Relaxed structures from a DFT study of these cases:
- a top Hf atom (originally bonded to 6 O) carrying 2 hfac (the surface has 2 H on its O atoms) on bare monoclinic HfO2(-111)
- a top Hf atom (originally bonded to 6 O) carrying 3 hfac (the surface has 3 H on its O atoms) on bare monoclinic HfO2(-111)
- the reaction Hf(hfac)2* + Hhfac(g) → Hf(hfac)3* + H* (on O) at a top Hf atom (originally bonded to 6 O) on bare monoclinic HfO2(-111)

They can include metastable forms and reference structures, such as a clean host or a free molecule. Learned potentials proposed many of the starting structures, and made any amorphous part.

A slab (C15F18H6Hf36O78), relaxed in r2SCAN+rVV10 with the first 36 atoms held:
153
Lattice="11.8704 0 0 -4.9449 11.0328 0 0 0 27.5" pbc="T T F"
O 7.925 3.174 6
O 2.319 6.852 6
O -3.286 10.529 6
O 10.59 0.415 6.448
O 4.985 4.093 6.448
O -0.62 7.771 6.448
O 4.385 0.5 6.553
O -1.22 4.177 6.553
O 5.045 7.855 6.553
O 8.164 0.628 6.949
Hf 9.442 2.306 6.904
O 2.559 4.306 6.949
Hf 3.837 5.984 6.904
O -3.046 7.983 6.949
Hf -1.768 9.662 6.904
O 1.771 1.988 7.136
O 8.036 5.665 7.136
O 2.431 9.343 7.136
Hf 3.791 2.556 7.16
Hf -1.815 6.234 7.16
Hf 4.451 9.911 7.16
Hf 6.25 0.095 7.445
Hf 0.579 0.316 7.425
Hf 0.645 3.773 7.445
Hf 6.844 3.994 7.425
Hf 6.91 7.45 7.445
Hf 1.239 7.671 7.425
O 5.826 2.099 7.943
O 0.221 5.776 7.943
O 6.486 9.454 7.943
O -0.571 2.208 8.154
O 5.695 5.886 8.154
O 0.089 9.564 8.154
O 8.513 3.061 8.492
O 2.908 6.738 8.492
O -2.697 10.416 8.492
O 3.731 2.923 9.129
O -1.864 6.574 9.134
O 4.398 10.243 9.13
O 6.636 0.171 9.492
O 1.037 3.857 9.503
O 7.3 7.543 9.5
O 0.247 0.273 9.72
O 6.485 3.952 9.743
O 0.884 7.615 9.736
Hf 5.492 2.032 10.041
Hf 6.136 9.381 10.032
O 4.206 0.439 10.147
Hf -0.12 5.702 10.068
Hf -0.296 2.239 10.247
O -1.373 4.09 10.228
O 4.867 7.786 10.207
Hf 5.98 5.936 10.278
Hf 0.385 9.6 10.265
O 9.643 1.668 10.539
Hf 8.533 3.509 10.503
Hf 2.916 7.197 10.504
Hf -2.658 10.9 10.47
O 4.053 5.356 10.6
O -1.561 9.045 10.587
Hf -2.811 7.444 10.744
Hf 8.362 0.096 10.751
Hf 2.766 3.788 10.756
O 8.046 5.525 11.016
O 2.431 9.176 11.035
O 1.749 1.87 11.075
O 7.222 1.912 11.261
O 1.62 5.596 11.321
O -3.982 9.289 11.28
O 4.447 2.838 11.637
O 5.212 10.27 11.641
O -1.111 6.539 11.661
O 0.416 10.175 12.239
O -0.304 2.449 12.326
O 6.081 6.471 12.291
O 8.779 3.585 12.578
O 3.281 7.225 12.642
O -2.389 10.977 12.584
O 7.998 0.009 12.797
H 10.728 2.425 12.823
O -3.159 7.354 12.848
O 2.388 3.71 12.89
Hf 1.507 1.721 13.236
Hf 7.799 5.369 13.157
O 0.855 7.509 13.329
Hf 2.087 9.168 13.279
Hf -3.596 9.37 13.317
Hf 7.697 2.044 13.409
O 6.429 3.883 13.369
Hf 2.055 5.716 13.463
Hf 4.509 3.236 13.598
Hf 5.154 10.585 13.622
Hf -1.107 7.019 13.668
O 0.306 0.118 13.798
Hf 5.049 7.187 13.826
O 5.738 1.515 13.857
O 6.418 8.768 13.891
Hf -0.479 10.881 13.856
O 9.542 1.418 14.129
O 0.157 5.24 14.121
O -1.717 9.02 14.135
O 4.033 5.252 14.151
O 3.949 9.04 14.232
O 3.272 1.666 14.322
O -2.335 5.388 14.335
O 1.008 9.939 14.729
O 6.695 6.204 14.827
O 0.448 2.694 14.872
Hf -1.012 4.2 15.332
H 0.292 2.008 15.535
O 7.734 2.967 15.503
H 6.499 5.53 15.487
O 2.245 6.534 15.59
O -0.779 7.108 15.939
F 5.241 3.186 16.221
F 4.73 7.385 16.317
C 7.444 2.281 16.513
F 5.631 10.456 16.46
O 10.413 2.382 16.562
F -1.257 9.993 16.736
F 5.38 1.077 16.758
C 2.526 6.628 16.796
C 5.952 2.268 16.938
O 0.313 4.647 16.856
O 9.474 4.843 16.902
F 3.255 8.886 16.912
C -1.295 7.61 16.964
C 9.694 1.509 17.084
C 3.645 7.643 17.129
C 8.306 1.487 17.26
F 0.592 9 17.322
C -0.729 8.97 17.442
C 10.481 0.266 17.537
C 9.055 5.785 17.609
F 6.786 5.139 17.662
C -2.322 7.079 17.745
F -0.145 0.562 17.899
C 0.97 5.017 17.859
C 1.991 5.948 17.904
H 7.887 0.778 17.961
F 5.808 2.589 18.227
F 4.107 7.553 18.375
C 7.842 5.392 18.472
H -2.727 7.687 18.537
F 4.956 10.615 18.522
F -1.026 9.209 18.732
H 2.424 6.156 18.869
F 0.905 2.989 19.049
C 0.582 4.285 19.156
F 8.091 4.279 19.165
F 7.462 6.343 19.33
F -0.743 4.36 19.354
F 1.189 4.777 20.24

A slab (C15F18H6Hf36O78), relaxed in r2SCAN+rVV10 with the first 36 atoms held:
153
Lattice="11.8704 0 0 -4.9449 11.0328 0 0 0 27.5" pbc="T T F"
O 7.925 3.174 6
O 2.319 6.852 6
O -3.286 10.529 6
O 10.59 0.415 6.448
O 4.985 4.093 6.448
O -0.62 7.771 6.448
O 4.385 0.5 6.553
O -1.22 4.177 6.553
O 5.045 7.855 6.553
O 8.164 0.628 6.949
Hf 9.442 2.306 6.904
O 2.559 4.306 6.949
Hf 3.837 5.984 6.904
O -3.046 7.983 6.949
Hf -1.768 9.662 6.904
O 1.771 1.988 7.136
O 8.036 5.665 7.136
O 2.431 9.343 7.136
Hf 3.791 2.556 7.16
Hf -1.815 6.234 7.16
Hf 4.451 9.911 7.16
Hf 6.25 0.095 7.445
Hf 0.579 0.316 7.425
Hf 0.645 3.773 7.445
Hf 6.844 3.994 7.425
Hf 6.91 7.45 7.445
Hf 1.239 7.671 7.425
O 5.826 2.099 7.943
O 0.221 5.776 7.943
O 6.486 9.454 7.943
O -0.571 2.208 8.154
O 5.695 5.886 8.154
O 0.089 9.564 8.154
O 8.513 3.061 8.492
O 2.908 6.738 8.492
O -2.697 10.416 8.492
O 3.742 2.934 9.122
O -1.862 6.573 9.134
O 4.395 10.241 9.139
O 6.647 0.168 9.494
O 1.029 3.868 9.513
O 7.301 7.546 9.495
O 0.241 0.268 9.744
O 6.489 3.951 9.744
O 0.894 7.621 9.737
Hf 5.483 2.032 10.034
Hf 6.151 9.379 10.019
O 4.215 0.434 10.139
Hf -0.116 5.699 10.065
O -1.377 4.095 10.248
O 4.871 7.788 10.211
Hf -0.297 2.245 10.335
Hf 5.978 5.935 10.27
Hf 0.386 9.601 10.265
O 9.616 1.659 10.537
Hf 8.54 3.511 10.492
Hf 2.921 7.201 10.504
Hf -2.657 10.901 10.463
O 4.05 5.364 10.592
O -1.553 9.041 10.59
Hf 2.762 3.789 10.744
Hf -2.807 7.441 10.74
Hf 8.361 0.089 10.762
O 1.826 1.86 11.024
O 8.041 5.536 11.009
O 2.434 9.184 11.066
O 7.2 1.901 11.272
O 1.619 5.606 11.321
O -3.98 9.274 11.278
O 4.461 2.858 11.628
O 5.207 10.24 11.646
O -1.108 6.543 11.66
O 0.42 10.179 12.243
O -0.286 2.374 12.334
O 6.061 6.439 12.296
O 8.724 3.607 12.565
O 3.275 7.216 12.645
O -2.41 10.966 12.578
O 8.045 0.034 12.872
O 2.388 3.71 12.873
O -3.162 7.346 12.853
Hf 1.44 1.727 13.189
Hf 7.784 5.377 13.151
H 10.407 1.984 13.302
O 0.851 7.513 13.344
Hf 2.068 9.175 13.298
Hf -3.584 9.364 13.312
Hf 7.632 2.082 13.361
O 6.411 3.879 13.428
Hf 2.046 5.71 13.452
Hf 4.467 3.221 13.592
Hf 5.191 10.502 13.595
Hf -1.113 7.006 13.663
O 0.305 0.076 13.839
O 5.714 1.508 13.809
Hf 5.026 7.152 13.826
O 6.399 8.745 13.835
Hf -0.509 10.886 13.847
O 9.729 1.546 13.933
O 0.148 5.235 14.1
O -1.716 9.014 14.135
O 4.015 5.243 14.165
O 3.948 9.02 14.245
O 3.267 1.66 14.31
O -2.342 5.367 14.323
O 0.989 9.954 14.737
O 6.687 6.21 14.839
O 0.525 2.715 14.893
Hf -1.006 4.162 15.286
O 7.769 2.775 15.473
H 6.487 5.527 15.488
H 0.509 2.092 15.63
O 2.224 6.521 15.594
O -0.791 7.079 15.931
F 5.299 3.085 16.267
F 4.706 7.364 16.338
F 5.63 10.377 16.405
C 7.483 2.133 16.514
O 10.428 2.306 16.5
F 5.401 0.965 16.746
O 0.281 4.622 16.845
C 2.499 6.606 16.801
F -1.316 9.945 16.779
O 9.468 4.767 16.867
F 3.23 8.864 16.935
C 5.995 2.14 16.951
C -1.327 7.559 16.955
C 9.751 1.431 17.065
C 3.618 7.618 17.145
C 8.366 1.381 17.278
F 0.547 8.963 17.335
C 10.568 0.196 17.483
C -0.774 8.915 17.461
F 6.786 4.998 17.62
C 9.035 5.709 17.569
F -0.033 0.486 17.747
C -2.363 7.009 17.711
C 0.933 4.993 17.851
C 1.957 5.92 17.903
H 7.975 0.693 18.014
F 5.875 2.427 18.251
C 7.828 5.299 18.432
F 4.073 7.521 18.394
H -2.783 7.606 18.504
F 5.113 10.555 18.511
F -1.068 9.121 18.758
H 2.387 6.122 18.871
F 0.509 2.971 18.988
F 8.104 4.207 19.149
C 0.502 4.299 19.155
F 7.412 6.254 19.267
F -0.753 4.663 19.472
F 1.288 4.592 20.195

A slab (C15F18H6Hf36O78), relaxed in r2SCAN+rVV10 with the first 36 atoms held:
153
Lattice="11.8704 0 0 -4.9449 11.0328 0 0 0 27.5" pbc="T T F"
O 7.925 3.174 6
O 2.319 6.852 6
O -3.286 10.529 6
O 10.59 0.415 6.448
O 4.985 4.093 6.448
O -0.62 7.771 6.448
O 4.385 0.5 6.553
O -1.22 4.177 6.553
O 5.045 7.855 6.553
O 8.164 0.628 6.949
Hf 9.442 2.306 6.904
O 2.559 4.306 6.949
Hf 3.837 5.984 6.904
O -3.046 7.983 6.949
Hf -1.768 9.662 6.904
O 1.771 1.988 7.136
O 8.036 5.665 7.136
O 2.431 9.343 7.136
Hf 3.791 2.556 7.16
Hf -1.815 6.234 7.16
Hf 4.451 9.911 7.16
Hf 6.25 0.095 7.445
Hf 0.579 0.316 7.425
Hf 0.645 3.773 7.445
Hf 6.844 3.994 7.425
Hf 6.91 7.45 7.445
Hf 1.239 7.671 7.425
O 5.826 2.099 7.943
O 0.221 5.776 7.943
O 6.486 9.454 7.943
O -0.571 2.208 8.154
O 5.695 5.886 8.154
O 0.089 9.564 8.154
O 8.513 3.061 8.492
O 2.908 6.738 8.492
O -2.697 10.416 8.492
O 3.721 2.922 9.126
O -1.856 6.581 9.133
O 4.403 10.25 9.125
O 6.632 0.175 9.49
O 1.033 3.857 9.5
O 7.31 7.538 9.498
O 0.247 0.274 9.718
O 6.486 3.945 9.747
O 0.89 7.623 9.739
Hf 5.48 2.033 10.038
Hf 6.146 9.367 10.017
O 4.196 0.439 10.139
Hf -0.113 5.702 10.059
Hf -0.299 2.242 10.243
O -1.381 4.096 10.227
O 4.874 7.783 10.176
Hf 5.99 5.923 10.281
Hf 0.378 9.602 10.264
Hf 8.528 3.519 10.535
Hf 2.932 7.21 10.51
Hf -2.664 10.903 10.473
O 9.646 1.668 10.551
O 4.055 5.352 10.602
O -1.564 9.046 10.609
Hf 8.363 0.106 10.733
Hf -2.82 7.428 10.744
Hf 2.76 3.794 10.752
O 8.063 5.514 11.034
O 2.438 9.199 11.04
O 1.718 1.866 11.1
O 7.202 1.908 11.264
O 1.622 5.605 11.313
O -3.985 9.294 11.281
O 4.419 2.827 11.628
O 5.21 10.243 11.615
O -1.094 6.541 11.653
O 0.429 10.209 12.23
O -0.307 2.583 12.318
O 6.092 6.485 12.26
O 8.822 3.506 12.644
O 3.297 7.24 12.621
O -2.404 10.997 12.597
H -1.151 2.908 12.683
O 8.075 0.055 12.801
O -3.135 7.384 12.842
O 2.381 3.732 12.884
Hf 1.459 1.775 13.26
O 6.415 3.851 13.287
Hf 7.75 5.423 13.275
O 0.876 7.565 13.31
Hf 2.119 9.188 13.268
Hf -3.567 9.387 13.31
Hf 7.609 2.058 13.401
Hf 2.099 5.762 13.433
Hf 4.472 3.255 13.589
Hf -1.084 7.05 13.622
Hf 5.192 10.473 13.579
O 0.28 0.158 13.806
O 5.683 1.53 13.827
Hf -0.486 10.888 13.845
Hf 5.155 7.106 13.891
O 6.441 8.812 13.884
O 4.024 5.246 14.133
O 0.227 5.347 14.16
O -1.694 9.03 14.151
O 3.972 9.017 14.236
O 3.222 1.692 14.328
O 9.418 1.216 14.42
O -2.276 5.438 14.358
O 6.699 6.2 14.744
O 1.031 9.982 14.706
O 0.347 2.82 14.913
H 9.844 1.731 15.118
O 7.681 2.85 15.488
Hf -0.904 4.503 15.519
H 0.303 2.187 15.641
O 2.356 6.615 15.64
O -0.719 7.006 15.997
F 5.136 3.268 16.132
F 4.822 7.49 16.361
C 7.355 2.541 16.648
O 10.284 2.638 16.573
F 5.405 1.184 16.719
F -1.224 10.075 16.68
C 2.581 6.833 16.837
C 5.838 2.427 16.94
C -1.319 7.678 16.889
F 3.421 9.073 16.93
O 9.364 5.029 16.968
O 0.409 4.764 17.091
C 3.75 7.809 17.152
F 0.623 9.026 17.172
C -0.688 9.02 17.338
F 6.657 5.164 17.522
C 8.86 6.038 17.503
C 9.598 2.224 17.555
C -2.478 7.326 17.561
C 8.222 2.215 17.698
C 0.919 5.418 18.046
C 1.929 6.347 17.993
F 5.533 2.747 18.196
H -2.933 8.042 18.227
C 7.568 5.763 18.293
F 4.192 7.711 18.408
F 10.39 0.214 18.477
F -0.172 1.931 18.63
H 7.804 1.894 18.641
F -0.934 9.235 18.644
C 10.421 1.55 18.668
F 7.018 6.878 18.787
H 2.262 6.748 18.938
F 7.839 4.945 19.326
F -0.89 4.633 19.367
C 0.377 5.058 19.443
F 9.935 1.8 19.887
F 1.112 4.079 19.99
F 0.407 6.107 20.276
